Relaxed crystal structures

AgC4N3 (Ima2), relaxed in r2SCAN+rVV10:
{"group": "Ima2", "cell": {"a": 7.862, "b": 9.453, "c": 6.377}, "sites": [["Ag", "4b", 0.25, 0.1389, 0], ["C", "4b", 0.25, 0.5528, 0.0736], ["C", "4b", 0.25, 0.6249, 0.8827], ["C", "8c", 0.0954, 0.6599, 0.789], ["N", "4b", 0.25, 0.005, 0.734], ["N", "8c", 0.0356, 0.1893, 0.2164]]}

Cs2AgYF6 (Fm-3m), relaxed in r2SCAN+rVV10:
{"group": "Fm-3m", "cell": {"a": 9.159}, "sites": [["Cs", "8c", 0.25, 0.25, 0.25], ["Ag", "4b", 0.5, 0.5, 0.5], ["Y", "4a", 0, 0, 0], ["F", "24e", 0.2359, 0, 0]]}

Cs2AgAlF6 (Fm-3m), relaxed in r2SCAN+rVV10:
{"group": "Fm-3m", "cell": {"a": 8.631}, "sites": [["Cs", "8c", 0.25, 0.25, 0.25], ["Ag", "4b", 0.5, 0.5, 0.5], ["Al", "4a", 0, 0, 0], ["F", "24e", 0.2114, 0, 0]]}

Cs2AgScF6 (Fm-3m), relaxed in r2SCAN+rVV10:
{"group": "Fm-3m", "cell": {"a": 8.905}, "sites": [["Cs", "8c", 0.25, 0.25, 0.25], ["Ag", "4b", 0.5, 0.5, 0.5], ["Sc", "4a", 0, 0, 0], ["F", "24e", 0.2265, 0, 0]]}

Cs2AgYCl6 (Fm-3m), relaxed in r2SCAN+rVV10:
{"group": "Fm-3m", "cell": {"a": 10.626}, "sites": [["Cs", "8c", 0.25, 0.25, 0.25], ["Ag", "4b", 0.5, 0.5, 0.5], ["Y", "4a", 0, 0, 0], ["Cl", "24e", 0.2463, 0, 0]]}

Cs2AgYBr4Cl2 (I4/mmm), relaxed in r2SCAN+rVV10:
{"group": "I4/mmm", "cell": {"a": 7.894, "c": 10.649}, "sites": [["Cs", "4d", 0, 0.5, 0.25], ["Ag", "2b", 0, 0, 0.5], ["Y", "2a", 0, 0, 0], ["Br", "8h", 0.2488, 0.2488, 0], ["Cl", "4e", 0, 0, 0.2447]]}

NaLu2AgO4 (P-3m1), relaxed in r2SCAN+rVV10:
{"group": "P-3m1", "cell": {"a": 3.353, "c": 11.687}, "sites": [["Ag", "1a", 0, 0, 0], ["Na", "1b", 0, 0, 0.5], ["Lu", "2d", "1/3", "2/3", 0.268], ["O", "2c", 0, 0, 0.1766], ["O", "2d", "2/3", "1/3", 0.3669]]}

Lu2AgO3(OH) (P21/m), relaxed in r2SCAN:
{"group": "P2_1/m", "cell": {"a": 5.932, "b": 3.42, "c": 11.1, "beta": 100.36}, "sites": [["Ag", "2e", 0.756, 0.25, -0.0021], ["Lu", "2e", 0.5169, 0.25, 0.2868], ["Lu", "2e", 0.9963, 0.25, 0.7171], ["O", "2e", 0.8144, 0.25, 0.1875], ["O", "2e", 0.6915, 0.25, 0.809], ["O", "2e", 0.2097, 0.25, 0.3859], ["O", "2e", 0.2895, 0.25, 0.6216], ["H", "2e", 0.2399, 0.25, 0.4795]]}

LiLu2AgO4 (P-3m1), relaxed in r2SCAN+rVV10:
{"group": "P-3m1", "cell": {"a": 3.325, "c": 11.209}, "sites": [["Ag", "1a", 0, 0, 0], ["Li", "1b", 0, 0, 0.5], ["Lu", "2d", "1/3", "2/3", 0.2806], ["O", "2c", 0, 0, 0.1841], ["O", "2d", "2/3", "1/3", 0.3841]]}

LiLu2AgO4 (P2/m), relaxed in r2SCAN+rVV10:
{"group": "P2/m", "cell": {"a": 5.844, "b": 3.319, "c": 11.643, "beta": 101.03}, "sites": [["Ag", "1a", 0, 0, 0], ["Ag", "1e", 0.5, 0.5, 0], ["Li", "2m", 0.1902, 0, 0.469], ["Lu", "2m", 0.448, 0, 0.2814], ["Lu", "2n", 0.9394, 0.5, 0.2666], ["O", "2m", 0.085, 0, 0.179], ["O", "2n", 0.5673, 0.5, 0.1821], ["O", "2m", 0.8288, 0, 0.3719], ["O", "2n", 0.2969, 0.5, 0.3762]]}

LiAgSc2O4 (P-3m1), relaxed in r2SCAN:
{"group": "P-3m1", "cell": {"a": 3.146, "c": 11.104}, "sites": [["Ag", "1a", 0, 0, 0], ["Li", "1b", 0, 0, 0.5], ["Sc", "2d", "1/3", "2/3", 0.2812], ["O", "2c", 0, 0, 0.1873], ["O", "2d", "2/3", "1/3", 0.3811]]}

NaAgSc2O4 (P63/mmc), relaxed in r2SCAN+rVV10:
{"group": "P6_3/mmc", "cell": {"a": 3.167, "c": 23.099}, "sites": [["Na", "2a", 0, 0, 0], ["Ag", "2b", 0, 0, 0.25], ["Sc", "4f", "2/3", "1/3", 0.1158], ["O", "4e", 0, 0, 0.1604], ["O", "4f", "1/3", "2/3", 0.068]]}

NaAgSc2O4 (P2/m), relaxed in r2SCAN+rVV10:
{"group": "P2/m", "cell": {"a": 5.495, "b": 3.17, "c": 5.773, "beta": 107.82}, "sites": [["Sc", "1a", 0, 0, 0], ["Sc", "1e", 0.5, 0.5, 0], ["Na", "1f", 0, 0.5, 0.5], ["Ag", "1g", 0.5, 0, 0.5], ["O", "2m", 0.7339, 0, 0.1974], ["O", "2n", 0.2251, 0.5, 0.1935]]}
